Relaxed structures: Cr3Ti on amorphous ZrO2

The learned potential PET-MAD made the oxide and the electrode by melting and quenching. DFT then relaxed the atoms toward forces of 0.1 eV/Å.

A periodic stack of oxide and electrode (Cr68O84Ti23Zr42), relaxed in r2SCAN:
217
Lattice="10.5 0 0 0 10.5 0 0 0 25.5328" pbc="T T T"
Zr 4.625 0.82 0.009
Zr 1.937 2.787 0.22
Zr 1.835 8.192 0.181
Zr 9.4 0.433 0.281
Zr 9.635 5.741 0.571
Zr 7.219 3.057 0.668
O 0.517 9.681 0.672
O 3.152 4.272 0.815
O 3.427 6.781 1.001
O 0.602 4.228 1.079
O 5.722 9.798 1.141
O 0.46 1.648 1.236
O 0.754 6.805 1.162
O 6.032 7.205 1.268
O 3.06 9.342 1.291
O 3.137 1.487 1.358
O 8.474 4.434 1.678
O 5.761 4.495 1.668
O 8.41 9.649 1.73
O 5.796 1.883 1.815
O 8.394 1.699 1.896
O 8.791 6.923 2.014
Zr 2.145 5.45 2.177
Zr 1.749 0.221 2.335
Zr 4.479 8.201 2.317
Zr 6.893 0.256 2.661
Zr 7.101 5.958 2.689
Zr 10.068 2.822 2.822
Zr 9.243 8.448 3.302
O 0.548 9.368 3.307
O 2.817 7.231 3.422
Zr 5.195 3.284 3.46
O 0.53 4.572 3.515
O 3.535 4.714 3.493
O 1.08 1.697 3.671
O 5.385 6.856 3.688
O 5.527 9.479 3.695
O 2.934 9.993 3.932
O 6.934 4.383 4.02
O 7.792 7.246 4.249
O 6.344 1.528 4.337
O 8.1 9.875 4.349
O 3.844 2.13 4.433
O 0.028 7.283 4.533
O 9.304 2.191 4.624
Zr 1.748 8.47 4.846
Zr 4.022 6.145 5.051
Zr 4.359 0.322 5.243
Zr 0.246 5.417 5.323
Zr 6.348 8.224 5.285
O 4.926 4.221 5.48
Zr 0.534 1.525 5.737
O 4.091 8.272 5.702
Zr 7.742 0.88 5.804
O 2.073 6.382 5.812
O 0.916 9.949 5.958
O 1.221 3.538 6.076
Zr 6.986 4.53 6.181
O 8.937 5.234 6.154
O 5.915 6.391 6.166
O 6.157 10.087 6.189
Zr 3.362 3.188 6.314
O 2.672 1.126 6.43
O 7.584 2.7 6.802
O 9.462 0.81 6.9
Cr 3.92 8.538 7.704
Ti 1.761 10.084 7.738
Ti 1.728 6.445 7.766
Cr 3.88 1.366 8.008
Cr 6.117 2.168 8.029
Cr 0.802 3.779 8.01
Ti 9.402 5.782 8.031
Ti 5.97 6.429 8.126
Cr 5.773 9.96 8.113
Ti 8.981 2.391 8.29
Cr 9.64 10.448 8.642
Cr 2.632 3.871 8.916
Ti 7.821 8.262 8.978
Cr 1.087 1.741 9.12
Cr 5.112 3.678 9.097
Cr 3.719 5.918 9.232
Cr 10.461 8.17 9.196
Cr 7.631 5.054 9.444
Cr 2.37 8.03 9.507
Cr 3.654 10.302 9.543
Cr 7.703 0.484 9.567
Cr 4.944 7.947 9.585
Cr 5.524 1.291 10.032
Cr 1.045 5.654 10.083
Cr 9.521 3.99 10.221
Cr 3.264 2.069 10.351
Cr 9.205 6.573 10.542
Cr 5.673 5.207 10.621
Cr 7.547 2.84 10.656
Ti 1.16 10.338 10.656
Cr 6.055 9.607 10.876
Cr 9.449 1.219 10.992
Cr 8.955 9.115 11.016
Cr 3.367 4.459 11.104
Ti 1.062 3.05 11.241
Ti 6.711 7.285 11.43
Cr 3.578 8.987 11.364
Ti 0.939 7.748 11.604
Cr 5.394 2.9 11.671
Ti 3.732 6.9 11.999
Cr 0.082 5.316 12.105
Cr 6.949 0.634 12.166
Cr 7.768 4.936 12.153
Ti 3.985 0.543 12.279
Cr 3.17 2.954 12.854
Cr 9.049 7.21 12.872
Cr 10.204 9.436 12.9
Cr 1.042 1.105 13.015
Ti 9.489 3.088 13.047
Cr 2.248 5.309 13.072
Cr 7.543 9.184 13.143
Ti 5.186 4.786 13.333
Cr 7.126 2.608 13.433
Cr 2.366 9.266 13.405
Cr 5.222 9.048 13.525
Cr 9.023 0.537 13.852
Cr 5.021 1.901 13.998
Cr 6.739 6.805 14.037
Cr 1.266 3.625 14.122
Cr 1.095 7.399 14.113
Cr 9.999 5.679 14.306
Cr 2.674 1.375 14.608
Cr 7.717 4.513 14.566
Cr 3.927 7.041 14.694
Cr 3.618 3.907 15.03
Cr 0.695 9.933 15.035
Ti 6.641 0.388 15.145
Cr 0.32 1.745 15.227
Ti 8.958 8.489 15.172
Cr 3.887 9.809 15.267
Cr 8.412 2.367 15.531
Cr 6.067 8.379 15.569
Cr 5.945 3.229 15.668
Cr 2.076 5.557 15.714
Cr 5.638 5.871 15.828
Cr 8.258 6.352 15.754
Cr 10.139 4.164 16.002
Cr 2.009 8.246 15.963
Cr 4.37 1.702 16.347
Cr 2.041 2.97 16.567
Ti 9.14 0.162 16.671
Ti 2.125 0.347 16.982
Ti 10.493 6.828 17.085
Cr 3.187 6.988 17.113
Cr 7.002 1.897 17.233
Cr 9.918 2.479 17.348
Ti 7.805 4.403 17.305
Ti 4.242 4.454 17.463
Cr 1.38 4.663 17.582
Ti 7.023 7.373 17.604
Ti 5.538 10.219 17.678
O 2.129 0.304 18.896
O 6.678 0.962 18.998
O 10.071 6.88 18.977
O 3.141 7.487 19.001
Zr 1.7 2.287 19.283
O 10.147 2.606 19.395
O 8.176 4.378 19.364
O 4.503 4.784 19.446
O 1.547 4.438 19.532
O 6.625 7.03 19.515
O 4.878 9.791 19.593
Zr 8.168 2.213 19.755
Zr 2.87 9.231 19.898
Zr 10.084 4.974 19.99
Zr 6.355 5.045 20.094
Zr 2.893 5.828 20.144
O 3.398 2.199 20.475
O 8.211 9.114 20.545
Zr 5.198 1.24 20.596
O 0.923 9.308 20.623
Zr 9.862 8.016 20.671
O 6.438 2.956 20.787
Zr 6.189 8.507 20.881
O 1.092 6.535 21.181
O 8.916 6.291 21.39
O 4.287 7.602 21.363
O 8.78 1.359 21.691
O 6.322 10.405 21.726
O -0.001 4.108 21.758
O 3.145 9.919 21.823
O 1.225 1.655 21.942
O 2.806 4.66 21.922
O 6.238 5.371 22.073
O 4.834 1.973 22.484
Zr 1.097 10.213 22.518
Zr 2.938 2.704 22.559
O 9.904 8.874 22.602
Zr 8.243 10.073 22.614
O 8.147 3.815 22.838
O 7.046 8.106 22.776
Zr 1.199 5.47 22.948
Zr 9.804 2.641 23.073
Zr 6.103 3.444 23.099
Zr 7.962 5.992 23.197
Zr 3.781 8.306 23.223
O 10.176 0.626 23.833
O 1.289 3.496 23.898
O 4.347 4.15 23.939
O 2.345 6.843 23.987
O 2.084 9.29 24.013
O 9.944 5.572 24.068
O 5.12 7.09 24.322
O 4.882 9.657 24.289
O 3.036 1.614 24.383
O 7.842 10.042 24.622
O 6.067 2.045 24.786
O 6.763 4.683 24.786
O 8.872 2.437 25.01
O 8.106 7.025 24.977
Zr 6.569 8.422 25.114
Zr 4.775 5.398 25.471

A periodic stack of oxide and electrode (Cr68O84Ti23Zr42), relaxed in r2SCAN:
217
Lattice="10.5 0 0 0 10.5 0 0 0 25.6282" pbc="T T T"
Zr 7.84 1.711 0.425
Zr 6.622 8.4 0.355
Zr 3.951 10.438 0.441
Zr 3.693 3.267 0.49
O 0.415 5.202 0.597
O 7.29 3.763 0.964
O 7.084 10.367 1.015
O 9.672 2.637 1.145
O 1.782 2.675 1.063
O 5.845 6.576 1.082
Zr 9.953 6.716 1.279
O 4.839 8.887 1.483
O 2.12 10.364 1.45
O 4.585 1.598 1.685
O 3.896 4.78 1.846
O 2.224 7.527 1.806
O 8.142 8.163 1.788
O 10.231 -0.001 1.986
Zr 4.114 7.152 2.323
O 7.7 1.604 2.63
Zr 0.802 1.867 2.642
O 8.794 5.575 2.584
Zr 8.327 9.931 2.693
Zr 8.092 3.631 2.897
Zr 1.547 8.955 3.084
O 10.345 7.65 3.198
Zr 5.635 1.25 3.583
O 2.426 2.877 3.738
O 9.969 3.022 3.73
O 6.053 3.335 3.794
O 3.513 8.676 3.756
O 6.573 9.996 3.813
Zr 3.905 4.404 3.858
O 5.143 6.236 3.919
O 1.352 0.393 4.095
O 2.594 5.809 4.256
Zr 8.956 6.624 4.339
O 9.126 9.963 4.682
O 4.074 0.783 4.85
O 8.164 4.608 4.869
O 7.531 7.783 5.011
O 1.442 8.533 5.266
O 6.687 1.382 5.514
Zr 2.533 2.119 5.679
O 4.2 3.439 5.723
Zr 10.006 3.77 5.718
Zr 5.726 7.063 5.707
Zr 3.473 9.415 5.682
O 10.176 6.084 5.874
Zr 7.398 10 5.897
Zr 1.806 6.387 6.037
Zr 0.243 10.225 5.951
O 0.321 1.798 6.054
Zr 6.725 3.343 6.09
O 1.505 4.123 6.085
O 3.704 7.342 6.27
O 5.509 9.13 6.252
O 5.806 5.211 6.479
O 2.268 0.265 6.665
O 8.563 2.822 6.817
O 8.957 0.03 7.36
Ti 4.268 4.258 7.522
Cr 9.927 1.755 7.92
Cr 1.245 3.941 8.012
Ti 9.849 6.358 8.088
Cr 5.815 9.011 8.216
Cr 6.419 5.887 8.268
Cr 3.728 7.245 8.276
Cr 8.862 3.891 8.463
Ti 1.828 0.196 8.592
Cr 7.443 7.893 8.74
Cr 1.595 8.073 8.747
Ti 9.997 9.226 8.735
Ti 5.051 1.104 8.95
Cr 2.115 5.653 8.886
Ti 7.736 0.268 9.043
Cr 3.105 2.848 9.078
Cr 6.299 3.333 9.241
Cr 0.475 2.462 9.622
Cr 7.704 5.397 9.95
Ti 3.856 9.232 9.965
Ti 4.753 5.321 10.054
Cr 10.383 4.772 10.159
Cr 8.482 2.823 10.292
Cr 5.843 7.443 10.394
Cr 0.584 7.184 10.649
Cr 2.326 1.431 10.729
Cr 2.29 4.176 10.693
Cr 2.779 6.824 10.82
Ti 9.907 0.499 11.01
Cr 4.415 2.82 11.014
Ti 8.703 8.105 10.98
Cr 6.361 9.55 11.048
Cr 6.344 1.326 11.194
Cr 1.648 9.279 11.355
Cr 6.459 3.904 11.631
Cr 4.09 0.494 12.012
Cr 0.197 2.94 11.996
Cr 8.858 4.739 12.155
Cr 1.077 5.131 12.33
Cr 6.778 6.074 12.254
Cr 8.147 2.381 12.478
Ti 4.525 8.123 12.494
Cr 2.823 2.931 12.726
Cr 1.588 0.793 12.835
Ti 4.01 5.185 12.761
Cr 7.913 10.396 12.807
Cr 1.994 7.368 12.915
Cr 0.113 9.295 13.078
Cr 5.318 2.475 13.338
Ti 9.952 6.765 13.408
Ti 7.344 8.155 13.584
Cr 5.676 0.011 13.66
Cr 10.044 1.226 13.703
Cr 2.91 9.497 13.941
Cr 9.564 3.98 14.05
Cr 6.71 4.096 14.085
Cr 3.539 1.485 14.397
Cr 5.592 6.203 14.413
Cr 1.771 5.351 14.482
Ti 7.825 1.742 14.705
Ti 1.436 2.955 14.776
Cr 8.076 5.662 14.771
Cr 3.231 6.934 14.852
Cr 4.105 3.981 15.047
Cr 4.98 8.404 15.116
Cr 9.359 9.954 15.146
Cr 0.957 8.147 15.22
Cr 1.516 0.12 15.267
Cr 6.886 9.777 15.65
Cr 9.115 7.82 15.775
Cr 4.257 10.473 15.922
Cr 10.492 5.567 15.96
Ti 5.701 2.15 16.139
Cr 6.696 7.169 16.188
Ti 10.331 1.651 16.317
Cr 6.311 4.743 16.514
Ti 8.62 3.713 16.615
Cr 2.681 4.834 16.7
Cr 3.02 8.826 16.698
Cr 4.406 6.351 16.771
Cr 1.426 6.909 16.977
Ti 2.923 1.854 17.243
Cr 8.627 6.009 17.243
Cr 0.93 3.742 17.286
Ti 8.199 0.846 17.471
Cr 7.844 8.781 17.464
Ti 0.202 9.685 17.539
Cr 5.734 0.216 17.703
Cr 4.744 3.955 17.729
Cr 5.341 8.738 17.664
Ti 5.96 6.34 18.819
O 1.026 7.175 18.811
O 3.651 9.041 18.797
O 9.07 6.238 19.028
O 6.883 8.199 19.134
O 3.053 1.563 19.299
O 1.206 3.341 19.279
Zr 0.343 5.254 19.335
Zr 3.048 7.138 19.344
O 0.639 10.469 19.306
O 8.148 1.473 19.396
Zr 10.28 1.919 19.465
O 5.16 3.525 19.509
Zr 7.229 3.485 19.56
O 5.514 0.285 19.694
Zr 7.389 10.121 20.004
Zr 3.24 3.388 20.327
O 4.703 6.538 20.33
Zr 3.629 10.426 20.412
O 9.391 3.859 20.474
O 6.96 5.358 20.528
O 2.136 5.427 20.639
Zr 8.191 7.088 20.582
O 9.085 8.902 20.753
O 2.149 8.552 20.911
Zr 0.387 9.725 21.166
O 9.965 1.086 21.467
O 7.251 2.82 21.692
O 6.605 7.762 21.687
O 4.255 1.782 21.848
O 1.926 3.187 21.931
O 2.098 0.193 22.009
O 7.301 0.054 22.075
O 4.355 4.327 22.107
O 4.399 9.335 22.069
Zr 5.467 6.063 22.265
O 8.999 6.357 22.296
Zr 8.809 4.238 22.424
Zr 2.057 5.195 22.785
Zr 5.7 2.813 23.019
O 3.576 6.68 23.009
Zr 2.688 8.498 22.961
O 1.072 7.184 23.117
Zr 6.205 9.161 23.058
Zr 8.835 0.859 23.204
Zr 2.518 1.764 23.213
O 10.263 9.589 23.233
O 6.918 4.743 23.263
O 0.155 4.667 23.381
Zr 9.581 7.646 23.847
O 9.095 2.833 23.941
O 5.972 7.037 24.136
O 6.864 1.602 24.239
O 7.895 8.843 24.217
O 0.915 1.478 24.407
O 2.408 3.856 24.451
O 2.471 9.664 24.632
O 3.922 1.609 24.716
O 5.265 9.577 24.756
O 5.153 3.981 24.852
O 9.193 0.476 25.174
Zr 0.349 3.478 25.203
Zr 6.644 5.321 25.343
O 8.536 6.403 25.287
Zr 0.589 10.225 25.549
O 10.495 8.258 25.617

A periodic stack of oxide and electrode (Cr68O84Ti23Zr42), relaxed in r2SCAN:
217
Lattice="10.5 0 0 0 10.5 0 0 0 25.5242" pbc="T T T"
Zr 6.782 6.081 0.145
Zr 3.923 8.394 0.057
Zr 8.456 9.244 0.061
O 9.028 4.351 0.225
Zr 2.02 5.52 0.219
O 0.726 0.71 0.379
Zr 7.928 2.503 0.354
Zr 2.211 2.175 0.506
O 6.12 1.568 0.771
O 4.995 6.754 0.763
O 8.615 0.634 0.979
O 6.574 4.205 1.103
O 2.534 7.186 1.372
O 6.922 9.009 1.445
O 2.54 3.972 1.515
O 8.291 6.581 1.55
O 3.724 1.201 1.609
Zr 4.862 3.329 1.806
O 9.617 8.963 1.884
O 0.576 5.649 2.027
Zr 5.752 0.058 2.199
Zr 10.161 0.571 2.284
O 8.906 2.729 2.345
Zr 9.188 4.878 2.265
O 4.213 9.09 2.254
O 1.28 1.943 2.591
Zr 0.826 7.702 2.728
O 1.301 9.736 2.799
O 4.269 4.993 2.936
Zr 4.224 6.987 2.949
O 5.996 2.239 3.137
Zr 7.914 8.131 3.073
O 6.288 6.9 3.209
Zr 2.835 0.503 3.357
Zr 1.877 3.927 3.48
O 7.236 10.072 3.64
O 3.425 2.622 3.772
O 10.396 4 3.966
O 7.825 4.639 3.969
O 2.275 7.168 4.016
O 9.74 7.314 3.972
O 4.625 0.311 4.271
O 9.599 0.885 4.296
Zr 8.751 2.81 4.486
Zr 5.166 2.397 4.984
Zr 6.478 5.91 5.051
O 4.598 6.758 5.068
O 7.495 7.97 5.191
O 2.022 0.189 5.271
O 2.243 4.538 5.388
O 7.178 1.819 5.653
Zr 7.485 10.114 5.7
O 5.525 4.239 5.869
Zr 2.81 6.506 6.012
Zr 0.285 0.586 6.145
O 10.066 2.711 6.242
O 3.734 1.925 6.298
Zr 9.246 7.298 6.251
O 9.46 9.438 6.266
O 0.568 6.264 6.351
O 7.895 5.805 6.544
O 5.702 9.932 6.574
Zr 3.686 10.327 6.594
Ti 0.843 4.238 6.748
O 2.925 8.407 6.741
Cr 7.24 1.845 7.742
Ti 5.324 4.192 7.857
Cr 3.34 2.546 7.983
Ti 9.528 2.223 8.146
Cr 0.717 6.59 8.233
Ti 9.174 9.688 8.347
Cr 7.439 5.699 8.386
Cr 6.141 10.113 8.409
Ti 2.702 8.22 8.679
Cr 1.032 0.214 8.905
Ti 2.758 5.136 9.048
Cr 1.293 2.62 9.133
Cr 3.249 0.699 9.152
Cr 7.5 3.576 9.242
Cr 5.421 1.609 9.286
Cr 9.359 7.247 9.272
Cr 7.141 8.343 9.298
Cr 5.263 6.737 9.419
Ti 9.992 4.783 9.472
Cr 7.896 0.889 9.888
Cr 4.666 9.328 9.927
Cr 0.574 8.626 10.071
Cr 3.706 3.144 10.254
Cr 5.577 4.737 10.375
Cr 1.325 6.352 10.527
Cr 10.193 0.599 10.692
Cr 9.66 2.619 10.694
Cr 7.624 6.038 10.714
Cr 6.402 10.276 11.148
Cr 1.885 1.656 11.219
Cr 2.263 9.832 11.163
Cr 3.125 7.703 11.336
Cr 4.29 1.049 11.383
Cr 5.958 7.57 11.396
Ti 6.517 2.621 11.455
Ti 8.689 8.858 11.456
Ti 1.284 4.119 11.579
Cr 3.801 5.585 11.626
Cr 9.881 6.357 11.762
Cr 4.429 9.448 12.414
Ti 8.67 4.056 12.544
Cr 8.173 1.092 12.601
Cr 0.83 7.776 12.559
Cr 0.521 10.095 12.71
Ti 3.789 3.301 12.771
Ti 6.04 5.157 13.014
Ti 0.142 2.079 13.061
Cr 5.525 1.027 13.3
Cr 2.152 5.954 13.287
Cr 6.938 9.182 13.296
Cr 2.798 0.852 13.423
Cr 7.882 6.75 13.368
Cr 4.598 7.394 13.355
Cr 10.242 5.416 14.024
Cr 9.589 7.974 14.002
Cr 6.762 3.095 14.125
Ti 2.339 8.838 14.144
Cr 9.235 10.401 14.087
Cr 3.881 5.226 14.577
Cr 5.107 9.461 14.677
Cr 7.215 0.904 14.813
Ti 1.613 3.573 14.851
Cr 9.275 2.618 15.088
Cr 7.838 5.025 15.091
Cr 6.102 7.034 15.13
Ti 4.486 2.595 15.296
Ti 0.872 0.771 15.376
Cr 1.427 6.605 15.374
Cr 7.608 8.946 15.589
Cr 3.547 0.305 15.691
Cr 3.779 7.134 15.806
Cr 10.27 8.957 15.901
Cr 8.938 6.849 16.021
Cr 5.512 4.759 16.116
Cr 10.37 4.83 16.229
Cr 8.797 0.634 16.518
Cr 6.007 0.577 16.625
Ti 7.322 3.046 16.759
Cr 5.326 8.91 16.949
Cr 2.422 9.125 16.93
Cr 2.439 1.722 17.035
Ti 2.891 4.509 17.1
Cr 6.665 6.803 17.172
Cr 0.645 2.914 17.395
Cr 4.575 2.12 17.625
Ti 0.769 7.314 17.658
Cr 8.126 9.013 17.697
Ti 0.423 10.366 17.947
Cr 4.111 10.209 18.185
O 8.905 0.243 18.444
Ti 3.727 7.062 18.43
O 7.589 3.09 18.697
O 3.429 5.038 18.938
O 5.741 6.601 18.916
Zr 5.536 4.546 19.014
Zr 6.819 1.067 19.088
O 5.059 2.528 19.449
O 0.331 3.012 19.391
O 1.649 6.927 19.357
O 8.148 7.96 19.543
Zr 6.06 8.474 19.74
Zr 1.427 4.784 19.888
O 0.564 10.231 19.917
O 5.148 10.375 19.896
Zr 8.833 3.502 20.24
O 9.855 5.298 20.172
Zr 2.164 8.903 20.182
Zr 9.093 9.695 20.348
O 4.018 7.811 20.446
O 7.165 4.883 20.623
O 9.218 1.5 20.758
O 2.668 2.893 20.932
Zr 0.98 1.583 21.005
Zr 4.366 1.435 21.124
Zr 8.389 6.58 21.109
O 2.652 0.274 21.191
O 6.677 2.087 21.299
O 9.794 8.12 21.507
O 7.58 10.04 21.619
O 2.047 5.488 21.741
O 6.597 7.573 21.689
O 4.639 5.046 21.768
O 1.97 8.051 22.113
Zr 3.756 6.79 22.239
O 0.668 3.284 22.301
O 8.507 3.539 22.325
Zr 6.276 3.944 22.457
O 0.095 0.484 22.563
O 5.138 0.208 22.73
Zr 8.216 1.38 22.691
O 4.458 2.742 22.794
O 9.393 5.958 22.784
Zr 2.691 3.882 22.86
Zr 0.34 7.413 23.171
Zr 6.349 9.061 23.151
O 4.653 7.926 23.643
Zr 9.931 4.16 23.824
O 6.693 5.205 23.905
O 6.752 2.431 23.971
O 3.143 5.656 24.072
O 7.638 10.419 24.124
Zr 1.177 10.359 24.152
O 2.758 1.139 24.275
O 9.287 2.229 24.344
O 10.087 8.867 24.341
Zr 4.978 1.376 24.488
O 7.332 7.846 24.586
O 1.433 3.641 24.689
O 0.442 6.012 24.67
O 2.166 8.699 24.668
O 5.054 9.979 25.316
O 4.114 3.057 25.386

A periodic stack of oxide and electrode (Cr68O84Ti23Zr42), relaxed in r2SCAN:
217
Lattice="10.5 0 0 0 10.5 0 0 0 25.5131" pbc="T T T"
Zr 7.207 5.423 0.345
Zr 10.11 3.854 0.432
Zr 3.825 7.008 0.464
Zr 9.003 8.835 0.45
O 2.839 0.243 0.569
O 8.893 2.066 0.735
O 1.395 2.503 0.733
O 5.042 8.705 0.659
Zr 6.822 2.017 1.016
O 2.1 7.956 0.988
O 0.997 5.019 1.13
O 0.239 10.228 1.208
O 5.403 5.978 1.274
O 7.531 7.489 1.255
O 5.638 0.538 1.741
O 10.046 7.59 1.707
O 3.561 3.607 1.815
O 6.551 3.898 1.79
O 8.747 5.038 1.839
O 8.114 9.955 1.844
Zr 2.121 9.617 2.193
Zr 1.18 6.482 2.417
Zr 6.198 9.122 2.356
Zr 9.657 0.981 2.552
O 3.329 6.48 2.586
Zr 1.951 2.772 2.804
O 10.213 2.94 2.82
Zr 4.772 4.839 2.857
O 7.726 1.79 3.123
Zr 8.514 6.927 3.067
O 3.996 9.455 3.227
O 1.339 0.791 3.312
Zr 8.037 3.818 3.489
O 6.512 7.595 3.658
O 1.646 8.292 3.705
O 1.828 4.494 3.766
O 10.38 6.216 3.973
O 3.53 2.203 4.207
O 5.997 3.832 4.194
O 6.424 10.144 4.316
O 9.554 0.474 4.521
O 7.98 5.535 4.52
O 8.844 8.316 4.508
Zr 4.393 0.439 4.722
Zr 3.376 7.412 4.655
O 4.249 5.596 4.754
Zr 7.714 1.132 5.282
O 8.414 3.087 5.465
Zr 0.825 0.362 5.618
O 4.85 8.408 5.627
Zr 6.935 8.423 5.62
O 5.708 1.674 5.738
Zr 1.211 4.543 5.66
Zr 10.111 7.308 5.744
Zr 4.763 3.691 5.869
O 1.746 6.647 5.871
O 2.818 10.403 5.872
O 0.83 2.428 6.15
O 7.876 10.015 6.536
O 2.901 4.168 6.638
O 10.061 5.297 6.571
O 0.44 9.015 6.581
O 8.212 7.099 6.737
Zr 7.947 4.803 6.755
O 5.912 5.156 7.013
Cr 4.57 8.254 7.488
Cr 5.703 1.588 7.691
Ti 1.846 7.624 7.673
Ti 10.126 1.913 7.783
Cr 1.988 2.872 7.91
Ti 3.244 10.266 7.859
Cr 0.13 9.833 8.344
Cr 5.75 3.632 8.394
Ti 7.837 10.427 8.413
Ti 10.476 5.245 8.55
Cr 3.157 4.743 8.579
Ti 8.109 7.393 8.691
Ti 5.619 6.197 8.787
Cr 3.729 2.077 8.965
Cr 5.672 9.218 9.13
Ti 7.674 2.694 9.429
Cr 3.515 7.794 9.422
Cr 8.268 5.16 9.592
Cr 1.6 1.153 9.725
Cr 10.31 3.119 9.759
Cr 1.889 6.178 9.845
Cr 1.371 9.097 9.847
Cr 5.593 1.077 9.904
Cr 9.929 1.027 10.317
Cr 10.367 7.267 10.317
Cr 4.821 3.656 10.438
Cr 9.186 9.276 10.379
Ti 2.161 3.672 10.471
Cr 3.681 9.989 10.575
Cr 7.07 8.499 10.849
Cr 6.65 5.361 11.117
Cr 3.79 5.671 11.058
Cr 7.687 0.641 11.184
Cr 4.868 7.696 11.255
Cr 3.541 1.341 11.616
Cr 8.614 2.829 11.666
Ti 9.991 4.926 11.687
Cr 8.425 7.01 11.745
Cr 2.299 7.908 11.676
Cr 1.596 10.374 11.951
Cr 5.95 2.561 12.058
Cr 5.819 10.189 12.053
Cr 10.488 8.707 12.246
Ti 0.864 2.469 12.37
Cr 2.029 5.321 12.657
Cr 9.772 0.721 12.841
Cr 5.002 5.228 12.931
Cr 4.013 9.419 13.039
Cr 8.199 9.615 12.998
Cr 7.351 4.335 13.125
Ti 3.336 3.209 13.261
Cr 0.344 6.872 13.347
Ti 6.39 7.454 13.324
Cr 3.6 6.93 13.392
Cr 7.266 1.575 13.548
Cr 9.388 3.111 13.754
Cr 2.403 0.622 13.921
Cr 4.84 1.165 13.87
Cr 8.899 7.863 14.248
Cr 2.004 8.553 14.214
Cr 0.729 4.668 14.324
Cr 8.683 5.635 14.442
Cr 0.127 9.668 14.499
Cr 6.253 9.758 14.623
Cr 5.543 3.175 14.667
Cr 8.663 0.832 15.14
Cr 3.825 4.71 15.149
Cr 6.316 5.322 15.081
Cr 2.182 6.346 15.188
Cr 4.528 7.727 15.288
Ti 0.774 2.157 15.405
Cr 7.897 3.298 15.454
Cr 3.947 10.116 15.548
Cr 8.199 9.297 15.923
Cr 7.007 7.306 15.99
Ti 10.251 7.084 16.069
Cr 1.901 10.467 16.13
Cr 6.386 1.082 16.15
Cr 9.942 4.261 16.222
Ti 3.68 2.085 16.532
Cr 6.081 3.324 16.92
Ti 2.481 8.027 16.941
Ti 1.747 4.614 16.957
Ti 4.949 5.737 17.174
Ti 5.351 9.164 17.25
Ti 10.38 10.313 17.206
Ti 7.974 5.279 17.324
Ti 9.012 2.257 17.491
Cr 7.733 0.016 17.777
Cr 1.337 2.439 17.779
Cr 7.249 7.95 17.955
O 3.148 1.951 18.551
O 1.717 4.182 18.893
O 2.155 7.604 18.859
Zr 2.541 0.06 19.005
O 4.29 9.332 18.958
O 0.559 9.842 18.977
O 4.396 5.673 19.134
O 8.352 5.294 19.207
O 8.899 2.599 19.476
Zr 3.734 3.705 19.507
Zr 10.156 4.352 19.483
O 6.166 7.646 19.573
O 7.714 0.368 19.723
Zr 6.754 2.32 19.825
Zr 3.907 7.489 19.968
Zr 9.805 0.662 20.102
Zr 6.563 5.696 20.07
Zr 6.081 9.758 20.234
O 5.263 1.09 20.351
Zr 0.734 7.979 20.397
O 0.013 6.134 20.515
O 1.088 1.663 20.575
O 5.665 3.9 20.702
O 9.623 9.138 20.748
O 2.245 9.496 20.866
O 2.848 3.939 21.356
O 4.701 8.676 21.479
O 10.089 3.826 21.554
O 2.511 7.106 21.555
O 7.805 5.543 21.915
O 5.183 6.189 21.854
O 7.168 8.948 21.89
O 9.134 0.719 22.147
O 7.274 2.607 22.238
Zr 1.28 2.919 22.21
Zr 9.836 5.631 22.628
O 10.363 7.608 22.68
Zr 3.009 8.992 22.679
Zr 9.045 9.191 22.718
Zr 6.315 4.305 22.86
Zr 3.201 5.549 22.908
Zr 5.957 7.872 23.14
O 1.274 4.896 23.185
O 4.421 3.969 23.457
O 4.764 9.706 23.637
Zr 8.325 1.76 23.738
O 1.617 9.961 23.659
O 2.339 2.088 23.818
O 3.798 7.405 23.85
O 10.291 2.498 24.084
O 6.274 6.09 24.212
O 7.895 8.28 24.234
O 9.546 10.304 24.488
O 9.253 5.242 24.646
O 7.221 3.564 24.728
O 6.893 0.765 24.823
Zr 0.942 0.795 24.934
O 3.141 5.328 25.064
Zr 3.278 3.299 25.217
Zr 4.759 0.168 25.362
O 4.885 2.218 25.487
